Relaxed crystal structures

KHgC4 (P6/mmm), relaxed in r2SCAN:
{"group": "P6/mmm", "cell": {"a": 4.943, "c": 10.251}, "sites": [["K", "2e", 0, 0, 0.2785], ["Hg", "2d", "1/3", "2/3", 0.5], ["C", "6l", 0.1668, 0.3336, 0], ["C", "2c", "1/3", "2/3", 0]]}

Li3C12Te (P-3m1), relaxed in r2SCAN:
{"group": "P-3m1", "cell": {"a": 4.29, "c": 12.003}, "sites": [["Li", "1a", 0, 0, 0], ["Li", "2d", "1/3", "2/3", 0.4243], ["Te", "1b", 0, 0, 0.5], ["C", "12j", 0.3333, 0, 0.1562]]}

LiCa2C12As (P-3m1), relaxed in r2SCAN:
{"group": "P-3m1", "cell": {"a": 4.309, "c": 11.545}, "sites": [["Li", "1a", 0, 0, 0], ["Ca", "2d", "1/3", "2/3", 0.3742], ["As", "1b", 0, 0, 0.5], ["C", "12j", 0.3335, 0, 0.1602]]}

Ca2C12As (P-3m1), relaxed in r2SCAN:
{"group": "P-3m1", "cell": {"a": 4.285, "c": 11.299}, "sites": [["Ca", "2d", "1/3", "2/3", 0.3706], ["As", "1b", 0, 0, 0.5], ["C", "12j", 0.3334, -0.0002, 0.1499]]}

Na2LiC16Te (R-3m), relaxed in r2SCAN:
{"group": "R-3m", "cell": {"a": 4.936, "c": 36.132}, "sites": [["Li", "3a", 0, 0, 0], ["Te", "3b", 0, 0, 0.5], ["Na", "6c", 0, 0, 0.1375], ["C", "18h", 0.1672, 0.8328, 0.0523], ["C", "18h", 0.8329, 0.1671, 0.0524], ["C", "6c", 0, 0, 0.3854], ["C", "6c", 0, 0, 0.281]]}

Li4CaC18As (P3m1), relaxed in r2SCAN:
{"group": "P3m1", "cell": {"a": 4.303, "c": 15.211}, "sites": [["As", "1a", 0, 0, 0.5099], ["Ca", "1c", "2/3", "1/3", 0.3992], ["Li", "1b", "1/3", "2/3", 0.5323], ["Li", "1c", "2/3", "1/3", 0.6117], ["Li", "1a", 0, 0, 0.1227], ["Li", "1a", 0, 0, 0.8791], ["C", "6e", 0.3336, 0, 0], ["C", "6e", 0.3335, 0, 0.2441], ["C", "6e", 0.3334, 0, 0.7577]]}

Li5C18As (P-6m2), relaxed in r2SCAN:
{"group": "P-6m2", "cell": {"a": 4.287, "c": 15.839}, "sites": [["As", "1b", 0, 0, 0.5], ["Li", "1d", "1/3", "2/3", 0.5], ["Li", "2i", "2/3", "1/3", 0.4208], ["Li", "2g", 0, 0, 0.1161], ["C", "6l", 0.3336, 0, 0], ["C", "12o", 0.3333, 0, 0.2337]]}

NaLi3CaC18As (P3m1), relaxed in r2SCAN:
{"group": "P3m1", "cell": {"a": 4.307, "c": 15.787}, "sites": [["As", "1a", 0, 0, 0.4904], ["Ca", "1c", "2/3", "1/3", 0.3853], ["Li", "1b", "1/3", "2/3", 0.5068], ["Na", "1c", "2/3", "1/3", 0.6113], ["Li", "1a", 0, 0, 0.1187], ["Li", "1a", 0, 0, 0.884], ["C", "6e", 0.3336, 0, 0.0005], ["C", "6e", 0.3335, 0, 0.2357], ["C", "6e", 0.3334, 0, 0.7674]]}
